Relaxed structures from a DFT study of the Ir vacancy at the coherent twin boundary on (111) in Ir (Fm-3m)

They can include metastable forms and reference structures, such as a clean host or a free molecule. Learned potentials proposed many of the starting structures, and made any amorphous part.

A guest at one site (Ir191), relaxed in r2SCAN:
191
Lattice="8.1569 -4.7094 0 0 9.4187 0 0 0 35.5277" pbc="T T T"
Ir 4.078 -2.355 0.008
Ir 6.797 -2.355 0.008
Ir 2.719 0.001 0.006
Ir 5.44 -0.001 0.008
Ir 1.36 2.354 0.006
Ir 4.078 2.354 0.006
Ir 6.797 2.355 0.008
Ir 0 4.709 0.008
Ir 2.719 4.711 0.008
Ir 5.438 4.709 0.008
Ir 8.155 4.708 0.008
Ir 1.36 7.064 0.008
Ir 5.438 -3.14 2.227
Ir 1.359 -0.784 2.226
Ir 4.079 -0.784 2.226
Ir 6.803 -0.788 2.242
Ir 0 1.569 2.226
Ir 2.719 1.57 2.234
Ir 5.437 1.569 2.226
Ir 1.36 3.924 2.226
Ir 4.077 3.924 2.226
Ir 6.792 3.921 2.242
Ir 0 6.279 2.227
Ir 2.719 6.286 2.242
Ir 6.8 -3.92 4.456
Ir 2.719 -1.569 4.455
Ir 5.433 -1.569 4.456
Ir 1.362 0.786 4.454
Ir 4.076 0.786 4.454
Ir 6.794 0.789 4.456
Ir 0 3.139 4.455
Ir 2.719 3.137 4.454
Ir 5.437 3.139 4.455
Ir 1.358 5.49 4.456
Ir 4.08 5.49 4.456
Ir 0.005 7.85 4.456
Ir 6.802 -2.35 6.665
Ir 0.021 0.012 6.673
Ir 2.719 0.025 6.692
Ir 5.417 0.012 6.673
Ir 8.155 -0.006 6.665
Ir 1.381 2.342 6.692
Ir 4.057 2.342 6.692
Ir 6.793 2.359 6.665
Ir 2.719 4.685 6.673
Ir 5.439 4.703 6.665
Ir 1.366 7.066 6.665
Ir 4.072 7.066 6.665
Ir 5.438 -3.14 8.878
Ir 1.373 -0.755 8.878
Ir 4.065 -0.755 8.878
Ir 6.791 -0.781 8.878
Ir 0.033 1.567 8.878
Ir 5.405 1.567 8.878
Ir 1.379 3.897 8.878
Ir 4.059 3.897 8.878
Ir 6.804 3.928 8.878
Ir 0 6.279 8.878
Ir 2.719 6.272 8.878
Ir 6.802 -2.35 11.092
Ir 0.021 0.012 11.084
Ir 2.719 0.025 11.065
Ir 5.417 0.012 11.084
Ir 8.155 -0.006 11.092
Ir 1.381 2.342 11.065
Ir 4.057 2.342 11.065
Ir 6.793 2.359 11.092
Ir 2.719 4.685 11.084
Ir 5.439 4.703 11.092
Ir 1.366 7.066 11.092
Ir 4.072 7.066 11.092
Ir 6.8 -3.92 13.301
Ir 2.719 -1.569 13.302
Ir 5.433 -1.569 13.301
Ir 1.362 0.786 13.303
Ir 4.076 0.786 13.303
Ir 6.794 0.789 13.301
Ir 0 3.139 13.302
Ir 2.719 3.137 13.303
Ir 5.437 3.139 13.302
Ir 1.358 5.49 13.301
Ir 4.08 5.49 13.301
Ir 0.005 7.85 13.301
Ir 5.438 -3.14 15.53
Ir 1.359 -0.784 15.531
Ir 4.079 -0.784 15.531
Ir 6.803 -0.788 15.515
Ir 0 1.569 15.531
Ir 2.719 1.57 15.523
Ir 5.437 1.569 15.531
Ir 1.36 3.924 15.531
Ir 4.077 3.924 15.531
Ir 6.792 3.921 15.515
Ir 0 6.279 15.53
Ir 2.719 6.286 15.515
Ir 4.078 -2.355 17.749
Ir 6.797 -2.355 17.749
Ir 5.44 -0.001 17.749
Ir 6.797 2.355 17.749
Ir 0 4.709 17.749
Ir 2.719 4.711 17.749
Ir 5.438 4.709 17.749
Ir 8.155 4.708 17.749
Ir 1.36 7.064 17.749
Ir 2.719 0.001 17.751
Ir 1.36 2.354 17.751
Ir 4.078 2.354 17.751
Ir 6.797 -3.924 19.971
Ir 2.719 -1.57 19.972
Ir 5.438 -1.57 19.971
Ir 1.36 0.785 19.975
Ir 4.078 0.785 19.975
Ir 6.798 0.785 19.971
Ir 0 3.139 19.972
Ir 2.719 3.139 19.975
Ir 5.438 3.139 19.972
Ir 1.359 5.494 19.971
Ir 4.079 5.494 19.971
Ir 0 7.849 19.971
Ir 5.438 -3.14 22.199
Ir 1.359 -0.785 22.199
Ir 4.079 -0.785 22.199
Ir 6.797 -0.785 22.196
Ir 0 1.57 22.199
Ir 2.719 1.57 22.198
Ir 5.438 1.57 22.199
Ir 1.359 3.925 22.199
Ir 4.079 3.925 22.199
Ir 6.798 3.925 22.196
Ir 0 6.279 22.199
Ir 2.719 6.279 22.196
Ir 4.078 -2.355 24.41
Ir 6.797 -2.354 24.41
Ir 2.719 0.001 24.409
Ir 5.439 -0.001 24.41
Ir 1.36 2.354 24.409
Ir 4.078 2.354 24.409
Ir 6.797 2.355 24.41
Ir 0 4.709 24.41
Ir 2.719 4.71 24.41
Ir 5.438 4.709 24.41
Ir 8.156 4.709 24.41
Ir 1.36 7.064 24.41
Ir 6.797 -3.924 26.642
Ir 2.719 -1.57 26.642
Ir 5.438 -1.57 26.642
Ir 1.36 0.785 26.642
Ir 4.078 0.785 26.642
Ir 6.798 0.785 26.642
Ir 0 3.14 26.642
Ir 2.719 3.139 26.642
Ir 5.438 3.14 26.642
Ir 1.359 5.494 26.642
Ir 4.079 5.494 26.642
Ir 0 7.849 26.642
Ir 4.078 -2.355 28.875
Ir 6.797 -2.354 28.875
Ir 2.719 0.001 28.875
Ir 5.439 -0.001 28.874
Ir 1.36 2.354 28.875
Ir 4.078 2.354 28.875
Ir 6.797 2.355 28.875
Ir 0 4.709 28.875
Ir 2.719 4.71 28.874
Ir 5.438 4.709 28.875
Ir 8.156 4.709 28.874
Ir 1.36 7.064 28.875
Ir 5.438 -3.14 31.086
Ir 1.359 -0.785 31.085
Ir 4.079 -0.785 31.085
Ir 6.797 -0.785 31.089
Ir 0 1.57 31.085
Ir 2.719 1.57 31.086
Ir 5.438 1.57 31.085
Ir 1.359 3.925 31.085
Ir 4.079 3.925 31.085
Ir 6.798 3.925 31.089
Ir 0 6.279 31.086
Ir 2.719 6.279 31.089
Ir 6.797 -3.924 33.313
Ir 2.719 -1.57 33.313
Ir 5.438 -1.57 33.313
Ir 1.36 0.785 33.31
Ir 4.078 0.785 33.31
Ir 6.798 0.785 33.313
Ir 0 3.139 33.313
Ir 2.719 3.139 33.31
Ir 5.438 3.139 33.313
Ir 1.359 5.494 33.313
Ir 4.079 5.494 33.313
Ir 0 7.849 33.313

A guest at one site (Ir191), relaxed in r2SCAN:
191
Lattice="8.1569 -4.7094 0 0 9.4187 0 0 0 35.5277" pbc="T T T"
Ir 4.084 -2.358 0.02
Ir 6.798 -2.353 0.004
Ir 0 0 0.009
Ir 2.72 -0.001 0.004
Ir 5.438 0 0.006
Ir 1.359 2.357 0.004
Ir 4.072 2.351 0.02
Ir 6.795 2.354 0.004
Ir 0 4.716 0.02
Ir 2.719 4.709 0.006
Ir 5.436 4.708 0.004
Ir 1.361 7.063 0.004
Ir 5.443 -3.142 2.232
Ir 1.356 -0.783 2.227
Ir 4.074 -0.781 2.23
Ir 6.796 -0.791 2.23
Ir 0 1.565 2.227
Ir 2.714 1.567 2.232
Ir 5.444 1.572 2.23
Ir 1.361 3.918 2.23
Ir 4.083 3.929 2.23
Ir 6.801 3.927 2.227
Ir 0 6.285 2.232
Ir 2.713 6.281 2.23
Ir 6.814 -3.934 4.468
Ir 2.704 -1.561 4.464
Ir 5.434 -1.573 4.453
Ir 1.343 0.775 4.468
Ir 4.078 0.79 4.453
Ir 6.802 0.783 4.453
Ir 0 3.123 4.464
Ir 2.723 3.136 4.453
Ir 5.453 3.148 4.464
Ir 1.355 5.492 4.453
Ir 4.079 5.5 4.453
Ir 0 7.868 4.468
Ir 4.078 -2.354 6.655
Ir 6.826 -2.404 6.653
Ir 2.662 0 6.653
Ir 5.438 0 6.65
Ir 1.331 2.305 6.653
Ir 4.079 2.355 6.655
Ir 6.826 2.404 6.653
Ir 0 4.709 6.655
Ir 2.719 4.709 6.65
Ir 5.495 4.709 6.653
Ir 1.331 7.114 6.653
Ir 1.336 -0.772 8.845
Ir 0 1.543 8.845
Ir 6.82 3.938 8.845
Ir 5.448 -3.145 8.855
Ir 4.078 -0.79 8.872
Ir 6.802 -0.783 8.872
Ir 2.709 1.564 8.855
Ir 5.434 1.573 8.872
Ir 1.355 3.926 8.872
Ir 4.079 3.919 8.872
Ir 0 6.291 8.855
Ir 2.723 6.282 8.872
Ir 4.079 -2.355 11.098
Ir 6.799 -2.356 11.092
Ir 0 0 11.065
Ir 2.717 -0.001 11.092
Ir 5.438 0 11.097
Ir 1.358 2.354 11.092
Ir 4.078 2.354 11.098
Ir 6.798 2.356 11.092
Ir 0 4.71 11.098
Ir 2.719 4.709 11.097
Ir 5.439 4.709 11.092
Ir 1.359 7.066 11.092
Ir 6.8 -3.926 13.306
Ir 2.717 -1.569 13.308
Ir 5.439 -1.572 13.302
Ir 1.357 0.783 13.306
Ir 4.076 0.784 13.302
Ir 6.798 0.787 13.302
Ir 0 3.137 13.308
Ir 2.717 3.138 13.302
Ir 5.44 3.141 13.308
Ir 1.359 5.497 13.302
Ir 4.081 5.494 13.302
Ir 0 7.852 13.306
Ir 5.438 -3.14 15.53
Ir 1.36 -0.785 15.532
Ir 4.079 -0.785 15.53
Ir 6.797 -0.784 15.53
Ir 0 1.57 15.532
Ir 2.719 1.57 15.53
Ir 5.437 1.569 15.53
Ir 1.36 3.925 15.53
Ir 4.078 3.924 15.53
Ir 6.797 3.924 15.532
Ir 0 6.279 15.53
Ir 2.719 6.278 15.53
Ir 4.079 -2.355 17.751
Ir 6.798 -2.355 17.754
Ir 0 0 17.754
Ir 2.719 0 17.754
Ir 5.438 0 17.752
Ir 1.359 2.355 17.754
Ir 4.077 2.354 17.751
Ir 6.797 2.355 17.754
Ir 0 4.711 17.751
Ir 2.719 4.709 17.752
Ir 5.438 4.709 17.754
Ir 1.36 7.064 17.754
Ir 6.797 -3.924 19.976
Ir 2.719 -1.57 19.976
Ir 5.438 -1.569 19.975
Ir 1.36 0.785 19.976
Ir 4.079 0.785 19.975
Ir 6.797 0.785 19.975
Ir 0 3.139 19.976
Ir 2.719 3.14 19.975
Ir 5.438 3.14 19.976
Ir 1.36 5.494 19.975
Ir 4.078 5.494 19.975
Ir 0 7.849 19.976
Ir 5.438 -3.14 22.201
Ir 1.36 -0.785 22.202
Ir 4.079 -0.785 22.201
Ir 6.797 -0.785 22.201
Ir 0 1.57 22.202
Ir 2.719 1.57 22.201
Ir 5.438 1.57 22.201
Ir 1.359 3.925 22.201
Ir 4.078 3.924 22.201
Ir 6.797 3.924 22.202
Ir 0 6.279 22.201
Ir 2.719 6.279 22.201
Ir 4.078 -2.355 24.412
Ir 6.797 -2.355 24.412
Ir 0 0 24.412
Ir 2.719 0 24.412
Ir 5.438 0 24.413
Ir 1.36 2.355 24.412
Ir 4.078 2.355 24.412
Ir 6.797 2.355 24.412
Ir 0 4.709 24.412
Ir 2.719 4.709 24.413
Ir 5.438 4.709 24.412
Ir 1.359 7.064 24.412
Ir 6.797 -3.924 26.645
Ir 2.719 -1.57 26.644
Ir 5.438 -1.57 26.645
Ir 1.359 0.785 26.645
Ir 4.078 0.784 26.645
Ir 6.797 0.785 26.645
Ir 0 3.14 26.644
Ir 2.719 3.14 26.645
Ir 5.438 3.14 26.644
Ir 1.36 5.495 26.645
Ir 4.079 5.494 26.645
Ir 0 7.849 26.645
Ir 4.078 -2.354 28.879
Ir 6.797 -2.354 28.876
Ir 0 0 28.878
Ir 2.72 0 28.876
Ir 5.438 0 28.876
Ir 1.36 2.355 28.876
Ir 4.079 2.355 28.879
Ir 6.797 2.354 28.876
Ir 0 4.709 28.879
Ir 2.719 4.709 28.876
Ir 5.437 4.709 28.876
Ir 1.36 7.063 28.876
Ir 5.438 -3.14 31.088
Ir 1.359 -0.785 31.085
Ir 4.079 -0.785 31.089
Ir 6.797 -0.785 31.089
Ir 0 1.569 31.085
Ir 2.719 1.57 31.088
Ir 5.438 1.57 31.089
Ir 1.36 3.925 31.089
Ir 4.078 3.925 31.089
Ir 6.798 3.925 31.085
Ir 0 6.279 31.088
Ir 2.719 6.279 31.089
Ir 6.798 -3.925 33.313
Ir 2.719 -1.57 33.313
Ir 5.438 -1.57 33.314
Ir 1.359 0.785 33.313
Ir 4.078 0.785 33.314
Ir 6.798 0.785 33.314
Ir 0 3.14 33.313
Ir 2.719 3.139 33.314
Ir 5.438 3.139 33.313
Ir 1.359 5.494 33.314
Ir 4.079 5.494 33.314
Ir 0 7.849 33.313

A guest at one site (Ir191), relaxed in r2SCAN:
191
Lattice="8.1569 -4.7094 0 0 9.4187 0 0 0 35.5277" pbc="T T T"
Ir 6.802 -2.357 0.011
Ir 0.003 0.002 0.005
Ir 2.716 0.002 0.005
Ir 5.434 0.004 0.009
Ir 8.155 -0.006 0.009
Ir 1.359 2.351 0.005
Ir 4.074 2.352 0.011
Ir 6.803 2.356 0.009
Ir 2.72 4.704 0.009
Ir 5.442 4.714 0.009
Ir 1.359 7.069 0.011
Ir 4.073 7.066 0.009
Ir 5.44 -3.134 2.227
Ir 1.359 -0.763 2.247
Ir 4.064 -0.776 2.237
Ir 6.793 -0.789 2.227
Ir 0.019 1.559 2.247
Ir 2.7 1.559 2.247
Ir 5.436 1.576 2.227
Ir 1.359 3.907 2.237
Ir 4.083 3.92 2.227
Ir 6.812 3.933 2.237
Ir 0.006 6.278 2.227
Ir 2.713 6.278 2.227
Ir 6.846 -3.924 4.44
Ir 5.437 -1.569 4.441
Ir 2.694 -1.528 4.44
Ir 4.029 0.785 4.44
Ir 6.797 0.785 4.441
Ir 0.024 3.097 4.44
Ir 2.695 3.097 4.44
Ir 5.439 3.14 4.441
Ir 1.359 5.493 4.441
Ir 4.078 5.494 4.441
Ir 0.025 7.891 4.44
Ir 6.812 -2.363 6.628
Ir 4.082 -2.349 6.639
Ir 0.026 0.015 6.616
Ir 2.693 0.015 6.616
Ir 5.435 -0.006 6.639
Ir 1.359 2.325 6.616
Ir 4.063 2.346 6.628
Ir 6.794 2.36 6.639
Ir 0.007 4.71 6.639
Ir 2.712 4.71 6.639
Ir 5.441 4.703 6.639
Ir 1.359 7.081 6.628
Ir 5.441 -3.142 8.866
Ir 1.359 -0.785 8.873
Ir 4.067 -0.778 8.866
Ir 6.801 -0.786 8.866
Ir 0 1.57 8.873
Ir 2.719 1.57 8.873
Ir 5.435 1.567 8.866
Ir 1.359 3.911 8.866
Ir 4.075 3.923 8.866
Ir 6.809 3.931 8.866
Ir -0.001 6.283 8.866
Ir 2.72 6.283 8.866
Ir 4.08 -2.352 11.094
Ir 6.796 -2.354 11.098
Ir 0 0 11.1
Ir 2.719 0 11.1
Ir 5.436 -0.003 11.094
Ir 1.359 2.355 11.1
Ir 4.079 2.355 11.098
Ir 6.796 2.357 11.094
Ir 0.003 4.709 11.094
Ir 2.716 4.709 11.094
Ir 5.439 4.707 11.094
Ir 1.359 7.063 11.098
Ir 6.797 -3.924 13.309
Ir 2.719 -1.57 13.309
Ir 5.437 -1.569 13.307
Ir 1.359 0.785 13.31
Ir 4.079 0.785 13.309
Ir 6.797 0.785 13.305
Ir 0 3.139 13.309
Ir 2.719 3.139 13.309
Ir 5.438 3.14 13.307
Ir 1.359 5.494 13.307
Ir 4.078 5.494 13.305
Ir 0 7.849 13.309
Ir 5.438 -3.139 15.533
Ir 1.359 -0.785 15.534
Ir 4.079 -0.785 15.534
Ir 6.797 -0.785 15.533
Ir 0 1.57 15.534
Ir 2.719 1.57 15.534
Ir 5.438 1.57 15.533
Ir 1.359 3.926 15.534
Ir 4.078 3.924 15.533
Ir 6.796 3.924 15.534
Ir 0 6.279 15.533
Ir 2.719 6.279 15.533
Ir 4.078 -2.355 17.756
Ir 6.797 -2.355 17.755
Ir 0 0 17.756
Ir 2.719 0 17.756
Ir 5.438 0 17.756
Ir 1.359 2.355 17.756
Ir 4.078 2.355 17.755
Ir 6.797 2.355 17.756
Ir 0 4.709 17.756
Ir 2.719 4.709 17.756
Ir 5.438 4.709 17.756
Ir 1.359 7.064 17.755
Ir 6.797 -3.924 19.978
Ir 2.719 -1.57 19.978
Ir 5.438 -1.57 19.978
Ir 1.359 0.785 19.98
Ir 4.079 0.785 19.978
Ir 6.797 0.785 19.978
Ir 0 3.14 19.978
Ir 2.719 3.14 19.978
Ir 5.438 3.14 19.978
Ir 1.359 5.494 19.978
Ir 4.078 5.494 19.978
Ir 0 7.849 19.978
Ir 5.438 -3.14 22.204
Ir 1.359 -0.785 22.204
Ir 4.079 -0.785 22.204
Ir 6.797 -0.785 22.204
Ir 0 1.57 22.204
Ir 2.719 1.57 22.204
Ir 5.438 1.57 22.204
Ir 1.359 3.925 22.204
Ir 4.079 3.925 22.204
Ir 6.797 3.924 22.204
Ir 0 6.279 22.204
Ir 2.719 6.279 22.204
Ir 4.078 -2.355 24.415
Ir 6.797 -2.354 24.415
Ir 0 0 24.414
Ir 2.719 0 24.414
Ir 5.438 0 24.415
Ir 1.359 2.355 24.414
Ir 4.079 2.355 24.415
Ir 6.797 2.355 24.415
Ir 0 4.709 24.415
Ir 2.719 4.709 24.415
Ir 5.438 4.71 24.415
Ir 1.359 7.064 24.415
Ir 6.797 -3.924 26.646
Ir 2.719 -1.57 26.646
Ir 5.437 -1.569 26.649
Ir 1.359 0.785 26.647
Ir 4.079 0.785 26.646
Ir 6.797 0.785 26.646
Ir 0 3.14 26.646
Ir 2.719 3.14 26.646
Ir 5.439 3.14 26.649
Ir 1.359 5.494 26.649
Ir 4.078 5.494 26.646
Ir 0 7.849 26.646
Ir 4.079 -2.355 28.88
Ir 6.798 -2.355 28.879
Ir 0 0 28.876
Ir 2.719 0 28.876
Ir 5.438 0 28.88
Ir 1.359 2.354 28.876
Ir 4.078 2.355 28.879
Ir 6.797 2.354 28.88
Ir 0 4.71 28.88
Ir 2.719 4.71 28.88
Ir 5.438 4.709 28.88
Ir 1.359 7.064 28.879
Ir 5.438 -3.14 31.091
Ir 1.359 -0.784 31.088
Ir 4.079 -0.785 31.089
Ir 6.797 -0.785 31.091
Ir 0 1.57 31.088
Ir 2.718 1.57 31.088
Ir 5.438 1.57 31.091
Ir 1.359 3.925 31.089
Ir 4.078 3.924 31.091
Ir 6.797 3.924 31.089
Ir 0 6.279 31.091
Ir 2.719 6.279 31.091
Ir 2.72 -1.57 33.311
Ir 5.444 -1.573 33.326
Ir 1.359 0.785 33.316
Ir 4.079 0.784 33.311
Ir 6.797 0.785 33.313
Ir 0 3.141 33.311
Ir 2.719 3.141 33.311
Ir 5.432 3.136 33.326
Ir 8.156 3.139 33.311
Ir 1.359 5.501 33.326
Ir 4.078 5.494 33.313
Ir 6.796 5.493 33.311

A guest at one site (Ir191), relaxed in r2SCAN:
191
Lattice="8.1569 -4.7094 0 0 9.4187 0 0 0 35.5277" pbc="T T T"
Ir 6.799 -2.349 0.006
Ir 0.015 0.009 0.019
Ir 2.719 0.022 0.026
Ir 5.423 0.009 0.019
Ir 8.153 -0.004 0.006
Ir 1.378 2.344 0.026
Ir 4.059 2.344 0.026
Ir 6.796 2.36 0.006
Ir 2.719 4.692 0.019
Ir 5.442 4.705 0.006
Ir 1.365 7.062 0.006
Ir 4.073 7.062 0.006
Ir 5.438 -3.14 2.217
Ir 6.798 -0.785 2.217
Ir 1.384 -0.742 2.216
Ir 4.054 -0.742 2.216
Ir 0.049 1.57 2.216
Ir 5.389 1.57 2.216
Ir 1.384 3.882 2.216
Ir 4.054 3.882 2.216
Ir 6.797 3.924 2.217
Ir 0 6.279 2.217
Ir 2.719 6.279 2.217
Ir 2.719 -1.553 4.418
Ir 5.442 -1.566 4.431
Ir 1.376 0.795 4.411
Ir 4.062 0.795 4.411
Ir 6.796 0.779 4.431
Ir 0.015 3.131 4.418
Ir 2.719 3.12 4.411
Ir 5.423 3.131 4.418
Ir 8.153 3.144 4.431
Ir 1.365 5.496 4.431
Ir 4.073 5.496 4.431
Ir 6.799 5.489 4.431
Ir 6.802 -2.359 6.637
Ir 4.08 -2.349 6.637
Ir 0.003 0.002 6.635
Ir 2.719 0.005 6.639
Ir 5.435 0.002 6.635
Ir 1.364 2.352 6.639
Ir 4.074 2.352 6.639
Ir 6.793 2.351 6.637
Ir 0.006 4.708 6.637
Ir 2.719 4.706 6.635
Ir 5.432 4.708 6.637
Ir 1.358 7.07 6.637
Ir 5.438 -3.14 8.871
Ir 1.361 -0.785 8.871
Ir 4.077 -0.785 8.871
Ir 6.791 -0.781 8.856
Ir 0.001 1.571 8.871
Ir 2.719 1.57 8.865
Ir 5.437 1.571 8.871
Ir 1.359 3.923 8.871
Ir 4.079 3.923 8.871
Ir 6.804 3.928 8.856
Ir 0 6.279 8.871
Ir 2.719 6.271 8.856
Ir 6.796 -2.353 11.099
Ir 0.001 0 11.1
Ir 2.719 0 11.1
Ir 5.437 0 11.1
Ir 8.155 0 11.099
Ir 1.359 2.355 11.1
Ir 4.079 2.355 11.1
Ir 6.798 2.356 11.099
Ir 2.719 4.709 11.1
Ir 5.44 4.709 11.099
Ir 1.36 7.062 11.099
Ir 4.077 7.062 11.099
Ir 6.797 -3.924 13.31
Ir 2.719 -1.57 13.31
Ir 5.438 -1.57 13.31
Ir 1.359 0.785 13.311
Ir 4.079 0.785 13.311
Ir 6.798 0.785 13.31
Ir 0 3.14 13.31
Ir 2.719 3.14 13.311
Ir 5.438 3.14 13.31
Ir 1.359 5.495 13.31
Ir 4.079 5.495 13.31
Ir 0 7.849 13.31
Ir 5.438 -3.14 15.537
Ir 1.36 -0.785 15.536
Ir 4.078 -0.785 15.536
Ir 6.797 -0.785 15.533
Ir 0 1.57 15.536
Ir 2.719 1.57 15.535
Ir 5.438 1.57 15.536
Ir 1.359 3.924 15.536
Ir 4.079 3.924 15.536
Ir 6.798 3.925 15.533
Ir 0 6.279 15.537
Ir 2.719 6.279 15.533
Ir 4.078 -2.355 17.758
Ir 6.798 -2.355 17.758
Ir 0 0 17.758
Ir 2.719 0 17.759
Ir 5.438 0 17.758
Ir 1.36 2.355 17.759
Ir 4.078 2.355 17.759
Ir 6.797 2.355 17.758
Ir 0 4.709 17.758
Ir 2.719 4.71 17.758
Ir 5.438 4.709 17.758
Ir 1.36 7.064 17.758
Ir 6.797 -3.925 19.981
Ir 2.719 -1.57 19.981
Ir 5.438 -1.57 19.981
Ir 1.359 0.785 19.98
Ir 4.079 0.785 19.98
Ir 6.797 0.784 19.981
Ir 0 3.14 19.981
Ir 2.719 3.14 19.98
Ir 5.438 3.14 19.981
Ir 1.36 5.494 19.981
Ir 4.078 5.494 19.981
Ir 0 7.849 19.981
Ir 5.438 -3.14 22.206
Ir 1.36 -0.785 22.206
Ir 4.078 -0.785 22.206
Ir 6.797 -0.785 22.206
Ir 0 1.57 22.206
Ir 2.719 1.57 22.205
Ir 5.438 1.57 22.206
Ir 1.359 3.924 22.206
Ir 4.079 3.924 22.206
Ir 6.798 3.925 22.206
Ir 0 6.279 22.206
Ir 2.719 6.279 22.206
Ir 4.078 -2.355 24.417
Ir 6.797 -2.355 24.417
Ir 0 0 24.417
Ir 2.719 0 24.416
Ir 5.438 0 24.417
Ir 1.36 2.355 24.416
Ir 4.078 2.355 24.416
Ir 6.798 2.355 24.417
Ir 0 4.71 24.417
Ir 2.719 4.71 24.417
Ir 5.438 4.71 24.417
Ir 1.359 7.064 24.417
Ir 6.797 -3.924 26.65
Ir 5.437 -1.57 26.65
Ir 1.359 0.785 26.645
Ir 4.079 0.785 26.645
Ir 6.798 0.786 26.65
Ir 2.719 3.14 26.645
Ir 1.359 5.494 26.65
Ir 4.079 5.494 26.65
Ir 0.001 7.848 26.65
Ir 2.719 -1.569 26.65
Ir 0.001 3.139 26.65
Ir 5.437 3.139 26.65
Ir 4.078 -2.354 28.882
Ir 6.798 -2.355 28.882
Ir 2.719 0.001 28.88
Ir 5.439 -0.001 28.88
Ir 1.36 2.354 28.88
Ir 4.078 2.354 28.88
Ir 6.797 2.355 28.882
Ir 0 4.709 28.882
Ir 2.719 4.711 28.88
Ir 5.438 4.709 28.882
Ir 8.155 4.709 28.88
Ir 1.36 7.064 28.882
Ir 5.438 -3.14 31.089
Ir 8.156 -3.141 31.087
Ir 4.08 -0.785 31.087
Ir 6.803 -0.788 31.102
Ir 2.719 1.57 31.093
Ir 5.439 1.569 31.087
Ir 1.36 3.926 31.087
Ir 4.078 3.926 31.087
Ir 6.791 3.921 31.102
Ir 0 6.279 31.089
Ir 2.719 6.286 31.102
Ir 1.358 8.634 31.087
Ir 6.802 -3.92 33.315
Ir 2.719 -1.564 33.318
Ir 5.432 -1.568 33.315
Ir 1.362 0.787 33.313
Ir 4.075 0.787 33.313
Ir 6.793 0.789 33.315
Ir 0.005 3.137 33.318
Ir 2.719 3.136 33.313
Ir 5.433 3.137 33.318
Ir 1.358 5.488 33.315
Ir 4.08 5.488 33.315
Ir 0.006 7.85 33.315
